Relaxed structures: Ge/Al0.25Ga0.75As0.9375P0.0625 on Ge(110)

Each layer is strained to the substrate's lattice, and an alloy is one quasirandom cell.

Bulk Al0.25Ga0.75As0.9375P0.0625, strained in its (110) plane (4 Al, 15 As, 12 Ga and 1 P atoms), relaxed in r2SCAN+rVV10:
32
Lattice="7.9903 0 0 0 11.3 0 0 0 7.9712" pbc="T T T"
Al 0 0.036 0.946
As 1.988 4.226 0.989
As 6.002 4.224 0.988
Ga 3.997 5.632 0.99
Al 7.989 5.647 0.998
As 1.987 9.902 0.991
As 6.002 9.902 0.989
Al 3.994 11.295 0.993
As 0 1.409 2.987
As 3.995 1.411 2.989
Ga 1.996 2.824 2.994
Ga 5.994 2.824 2.994
As 0.002 7.063 2.989
As 3.994 7.061 2.99
Al 1.991 8.485 2.989
Ga 5.999 8.483 2.991
Ga 0 0.039 5.026
Ga 3.995 0.004 4.988
As 1.99 4.229 4.991
As 6.001 4.228 4.991
Ga 3.997 5.636 4.99
Ga 7.989 5.65 4.983
As 1.99 9.903 4.986
As 5.999 9.903 4.989
As 3.996 1.416 6.977
P 7.989 1.415 6.973
Ga 1.955 2.788 6.972
Ga 6.036 2.788 6.971
As 0 7.063 6.976
As 3.995 7.062 6.975
Ga 1.998 8.478 6.971
Ga 5.992 8.475 6.973

A superlattice of the two layers (8 Al, 30 As, 24 Ga, 64 Ge and 2 P atoms), relaxed in r2SCAN:
128
Lattice="7.9903 0 0 0 11.3 0 0 0 31.923" pbc="T T T"
Ge 3.995 0.025 1.028
Ge 0 0.057 0.974
Ge 1.987 4.25 0.958
Ge 6.004 4.25 0.959
Ge 0 5.672 1.032
Ge 3.995 5.652 1.012
Ge 1.993 9.927 0.958
Ge 5.998 9.928 0.957
Ge 0 1.504 2.963
Ge 3.996 1.501 2.984
Ge 1.998 2.915 2.998
Ge 5.993 2.915 2.998
Ge 3.995 7.148 2.964
Ge 0.001 7.153 2.983
Ge 1.995 8.568 2.987
Ge 5.996 8.568 2.987
Ge 0 0.075 4.961
Ge 3.996 0.078 4.977
Ge 1.999 4.32 4.994
Ge 5.993 4.32 4.994
Ge 0.001 5.731 4.978
Ge 3.996 5.735 4.971
Ge 2 9.964 4.991
Ge 5.992 9.964 4.991
Ge 0 1.49 6.965
Ge 3.996 1.492 6.975
Ge 1.998 2.905 6.988
Ge 5.993 2.905 6.988
Ge 0 7.142 6.977
Ge 3.996 7.143 6.975
Ge 1.998 8.555 6.99
Ge 5.993 8.555 6.99
Ge 0 0.083 8.969
Ge 3.996 0.082 8.973
Ge 1.997 4.317 8.987
Ge 5.994 4.317 8.987
Ge 0 5.731 8.974
Ge 3.996 5.73 8.973
Ge 1.998 9.969 8.986
Ge 5.993 9.969 8.986
Ge 0 1.493 10.97
Ge 3.995 1.495 10.968
Ge 1.997 2.907 10.988
Ge 5.993 2.907 10.988
Ge 0 7.146 10.968
Ge 3.995 7.146 10.969
Ge 1.998 8.559 10.987
Ge 5.993 8.559 10.987
Ge 0 0.099 12.976
Ge 3.995 0.101 12.97
Ge 1.996 4.333 12.984
Ge 5.995 4.333 12.983
Ge 0 5.749 12.968
Ge 3.995 5.742 12.968
Ge 1.999 9.986 12.982
Ge 5.991 9.986 12.983
Ge 1.999 2.849 14.934
Ge 5.991 2.849 14.932
Ge 1.994 8.496 14.929
Ge 5.997 8.498 14.933
Ge 3.996 1.439 15.011
Ge 7.989 1.441 15.02
Ge 0 7.084 15.01
Ge 3.996 7.092 15.002
As 2.003 4.192 16.995
As 5.987 4.19 16.994
Ga 3.997 5.631 16.953
Al 7.988 5.607 16.975
As 1.998 9.83 16.999
As 5.992 9.833 17
Al 0.001 11.257 16.987
Al 3.994 11.255 16.973
As 0 1.328 19.015
As 3.995 1.327 18.994
Ga 1.999 2.739 18.978
Ga 5.992 2.738 18.978
As 0.002 6.979 18.997
As 3.992 6.976 19.007
Al 1.995 8.39 18.99
Ga 5.994 8.387 18.99
As 1.989 4.149 20.975
As 6.001 4.147 20.976
Ga 3.997 5.553 20.994
Ga 7.989 5.57 20.986
As 1.989 9.828 20.973
As 6 9.827 20.976
Ga 3.995 11.228 20.991
Ga -0.001 11.263 21.044
As 3.996 1.34 22.977
P 7.989 1.339 22.982
Ga 1.953 2.712 22.96
Ga 6.037 2.712 22.96
As 0 6.987 22.974
As 3.995 6.984 22.973
Ga 1.998 8.401 22.958
Ga 5.991 8.399 22.96
As 1.988 4.152 24.942
As 6.002 4.151 24.941
As 1.987 9.827 24.945
As 6.001 9.827 24.942
Al 0 11.257 24.918
Ga 3.996 5.556 24.956
Al 7.988 5.572 24.963
Al 3.994 11.218 24.959
Ga 1.996 2.746 26.941
Ga 5.994 2.747 26.94
Al 1.991 8.407 26.937
Ga 5.998 8.406 26.939
As -0.001 1.334 26.95
As 3.995 1.335 26.953
As 0.002 6.988 26.954
As 3.993 6.986 26.954
As 1.99 4.144 28.933
As 6 4.142 28.934
Ga 3.997 5.548 28.945
Ga 7.989 5.559 28.94
As 1.989 9.82 28.926
As 6.001 9.819 28.93
Ga 3.995 11.215 28.948
Ga -0.001 11.254 28.983
P 0 1.36 30.91
As 3.996 1.379 30.911
As 0 7.021 30.909
As 3.995 7.02 30.904
Ga 1.943 2.758 30.955
Ga 6.048 2.758 30.956
Ga 5.992 8.45 30.953
Ga 1.998 8.452 30.953
